Relaxed structures: C2/m NbSb2(10-1) on Pnma TiSi(210)

4 cells of NbSb2(10-1) on 3 of TiSi(210), with [101] along [1-20]; the film is strained by +3.1% and +2.3% in the plane and −1.4% along its normal. The learned potential PET-MAD placed the film on the substrate, for up to three pairs of terminations. DFT then relaxed up to 6 Å on each side of the interface, with the rest of the substrate held and the rest of the film rigid, and the same atoms of each slab alone.

The interface (24 Nb, 48 Sb, 60 Si and 60 Ti atoms), relaxed in r2SCAN+rVV10:
192
Lattice="0 9.7399 0 -14.9643 0 0 0 0 36" pbc="T T F"
Si -14.227 1.668 6.518
Si -9.239 1.668 6.518
Si -4.251 1.668 6.518
Si -13.209 6.538 6.517
Si -8.221 6.538 6.517
Si -3.233 6.538 6.517
Ti -13.084 4.033 6.957
Ti -8.096 4.033 6.957
Ti -3.108 4.033 6.957
Ti -14.351 8.901 6.955
Ti -9.363 8.901 6.955
Ti -4.375 8.901 6.955
Si -10.641 3.433 7.231
Si -5.653 3.433 7.231
Si -0.665 3.433 7.231
Si -11.805 8.303 7.229
Si -6.817 8.303 7.229
Si -1.829 8.303 7.229
Ti -11.823 1.139 7.374
Ti -6.835 1.139 7.374
Ti -1.847 1.139 7.374
Ti -10.624 6.01 7.377
Ti -5.636 6.01 7.377
Ti -0.648 6.01 7.377
Si -14.305 4.338 9.101
Si -9.316 4.338 9.101
Si -4.328 4.338 9.101
Si -13.132 9.208 9.099
Si -8.144 9.208 9.099
Si -3.156 9.208 9.099
Ti -14.31 1.777 9.186
Ti -9.322 1.777 9.186
Ti -4.334 1.777 9.186
Ti -13.125 6.647 9.186
Ti -8.137 6.647 9.186
Ti -3.149 6.647 9.186
Ti -11.856 3.752 9.697
Ti -6.868 3.752 9.697
Ti -1.879 3.752 9.697
Ti -10.592 8.623 9.697
Ti -5.604 8.623 9.697
Ti -0.616 8.623 9.697
Si -11.722 1.203 9.877
Si -6.733 1.203 9.877
Si -1.745 1.203 9.877
Si -10.726 6.073 9.877
Si -5.738 6.073 9.877
Si -0.75 6.073 9.877
Si -13.192 2.121 11.492
Si -8.204 2.121 11.492
Si -3.216 2.121 11.492
Si -14.242 6.991 11.492
Si -9.254 6.991 11.492
Si -4.266 6.991 11.492
Ti -14.325 4.425 11.638
Ti -9.337 4.425 11.638
Ti -4.349 4.425 11.638
Ti -13.11 9.295 11.638
Ti -8.121 9.295 11.638
Ti -3.133 9.295 11.638
Ti -10.616 1.549 12.13
Ti -5.627 1.549 12.13
Ti -0.639 1.549 12.13
Ti -11.831 6.419 12.13
Ti -6.843 6.419 12.13
Ti -1.855 6.419 12.13
Si -11.748 3.856 12.271
Si -6.761 3.857 12.28
Si -1.772 3.855 12.277
Si -10.697 8.725 12.284
Si -5.71 8.725 12.265
Si -0.725 8.725 12.284
Si -13.193 4.816 13.894
Si -8.206 4.814 13.924
Si -3.222 4.804 13.914
Si -14.242 9.687 13.904
Si -9.241 9.678 13.907
Si -4.249 9.677 13.873
Ti -3.11 2.245 14.079
Ti -13.098 2.258 14.065
Ti -8.091 2.251 14.071
Ti -14.335 7.119 14.065
Ti -9.354 7.118 14.085
Ti -4.369 7.111 14.05
Ti -10.617 4.254 14.54
Ti -6.822 9.119 14.546
Si -10.628 1.69 14.649
Ti -0.639 4.25 14.552
Ti -5.635 4.253 14.562
Ti -11.838 9.128 14.58
Ti -1.851 9.111 14.595
Si -5.653 1.686 14.655
Si -0.695 1.687 14.713
Si -11.785 6.55 14.725
Si -6.773 6.544 14.709
Si -1.808 6.536 14.684
Ti -14.327 0.037 16.425
Ti -9.322 0.088 16.448
Ti -4.316 0.07 16.367
Si -4.304 2.668 16.398
Ti -13.126 4.893 16.419
Si -3.247 7.471 16.368
Si -8.175 7.563 16.371
Si -14.312 2.648 16.48
Si -9.29 2.665 16.451
Ti -3.178 4.941 16.481
Ti -8.123 4.973 16.489
Si -13.195 7.443 16.496
Ti -11.879 2.089 16.725
Ti -6.838 2.032 16.821
Ti -1.914 1.991 16.928
Ti -0.689 6.846 16.913
Ti -5.658 6.813 16.987
Ti -10.556 6.887 16.962
Si -0.795 4.335 17.239
Si -10.716 4.357 17.214
Si -11.786 9.209 17.213
Si -6.619 9.166 17.175
Si -5.747 4.272 17.305
Si -1.821 9.107 17.269
Sb -4.002 1.092 18.91
Sb -7.967 0.859 18.988
Sb -0.186 0.99 18.991
Sb -7.929 6.575 19.064
Sb -11.475 1.157 19.186
Sb -3.932 6.63 19.246
Sb -11.588 6.686 19.507
Sb -0.119 6.717 19.545
Nb -5.896 8.694 19.83
Nb -2.076 8.763 20.035
Nb -9.759 8.74 20.069
Nb -13.337 8.83 20.144
Nb -5.979 2.083 20.693
Nb -2.126 2.096 20.719
Nb -9.617 2.127 20.946
Nb -13.385 2.168 20.89
Sb -4.067 4.314 21.059
Sb -0.302 4.348 21.141
Sb -7.787 4.351 21.076
Sb -11.498 4.335 21.189
Sb -4.068 0.199 21.925
Sb -7.76 0.151 22
Sb -0.3 0.224 22.047
Sb -11.498 0.235 22.114
Sb -9.654 7.246 22.637
Sb -5.905 7.241 22.579
Sb -2.172 7.235 22.63
Sb -13.395 7.27 22.674
Sb -5.91 3.194 23.326
Sb -2.201 3.191 23.354
Sb -13.408 3.225 23.467
Sb -9.625 3.233 23.475
Nb -4.046 5.337 23.859
Nb -0.319 5.349 23.898
Nb -11.524 5.359 23.919
Nb -7.764 5.365 23.875
Nb -11.522 8.487 24.576
Nb -7.781 8.487 24.576
Nb -4.04 8.487 24.576
Nb -0.299 8.487 24.576
Sb -13.392 0.875 25.117
Sb -9.651 0.875 25.117
Sb -5.91 0.875 25.117
Sb -2.169 0.875 25.117
Sb -13.394 6.654 25.83
Sb -9.653 6.654 25.83
Sb -5.912 6.654 25.83
Sb -2.171 6.654 25.83
Sb -11.522 3.806 26.433
Sb -7.781 3.806 26.433
Sb -4.039 3.806 26.433
Sb -0.298 3.806 26.433
Sb -11.518 9.505 27.433
Sb -7.776 9.505 27.433
Sb -4.035 9.505 27.433
Sb -0.294 9.505 27.433
Nb -13.392 2.026 27.72
Nb -9.651 2.026 27.72
Nb -5.91 2.026 27.72
Nb -2.169 2.026 27.72
Nb -13.395 5.127 28.237
Nb -9.653 5.127 28.237
Nb -5.912 5.127 28.237
Nb -2.171 5.127 28.237
Sb -11.518 7.065 29.074
Sb -7.777 7.065 29.074
Sb -4.036 7.065 29.074
Sb -0.295 7.065 29.074
Sb -11.519 3.263 29.599
Sb -7.778 3.263 29.599
Sb -4.037 3.263 29.599
Sb -0.295 3.263 29.599

The strained slab of C2/m NbSb2(10-1) alone (24 Nb and 48 Sb atoms), relaxed in r2SCAN+rVV10:
72
Lattice="0 9.7399 0 -14.9643 0 0 0 0 24" pbc="T T F"
Sb -11.576 0.857 6.651
Sb -7.835 0.858 6.651
Sb -4.094 0.857 6.651
Sb -0.353 0.858 6.651
Sb -11.576 6.748 7.176
Sb -7.835 6.748 7.177
Sb -4.094 6.748 7.176
Sb -0.353 6.748 7.176
Nb -13.447 8.719 7.92
Nb -9.705 8.719 7.92
Nb -5.965 8.719 7.92
Nb -2.223 8.719 7.92
Nb -13.446 2.089 8.476
Nb -9.706 2.089 8.476
Nb -5.964 2.089 8.476
Nb -2.224 2.089 8.476
Sb -11.576 4.342 8.82
Sb -7.835 4.341 8.82
Sb -4.094 4.342 8.82
Sb -0.353 4.342 8.82
Sb -11.576 0.239 9.781
Sb -7.835 0.239 9.781
Sb -4.094 0.239 9.781
Sb -0.353 0.239 9.781
Sb -13.447 7.232 10.407
Sb -9.706 7.232 10.407
Sb -5.965 7.232 10.408
Sb -2.224 7.232 10.408
Sb -13.447 3.162 11.119
Sb -9.706 3.162 11.119
Sb -5.965 3.162 11.119
Sb -2.223 3.162 11.119
Nb -11.576 5.304 11.626
Nb -7.835 5.304 11.625
Nb -4.094 5.304 11.625
Nb -0.353 5.304 11.625
Nb -11.576 8.465 12.325
Nb -7.835 8.465 12.325
Nb -4.094 8.465 12.325
Nb -0.353 8.465 12.325
Sb -13.446 0.854 12.866
Sb -9.705 0.854 12.866
Sb -5.964 0.854 12.866
Sb -2.223 0.854 12.866
Sb -13.447 6.633 13.578
Sb -9.706 6.633 13.578
Sb -5.965 6.633 13.578
Sb -2.224 6.633 13.578
Sb -11.575 3.784 14.181
Sb -7.834 3.784 14.181
Sb -4.093 3.784 14.181
Sb -0.352 3.784 14.181
Sb -11.571 9.483 15.181
Sb -7.83 9.483 15.181
Sb -4.089 9.483 15.181
Sb -0.348 9.483 15.181
Nb -13.446 2.004 15.468
Nb -9.704 2.004 15.468
Nb -5.963 2.004 15.468
Nb -2.222 2.004 15.468
Nb -13.448 5.105 15.986
Nb -9.707 5.105 15.986
Nb -5.966 5.105 15.986
Nb -2.225 5.105 15.986
Sb -11.572 7.043 16.823
Sb -7.831 7.043 16.823
Sb -4.09 7.043 16.823
Sb -0.349 7.043 16.823
Sb -11.572 3.241 17.347
Sb -7.832 3.241 17.347
Sb -4.09 3.241 17.347
Sb -0.349 3.241 17.347
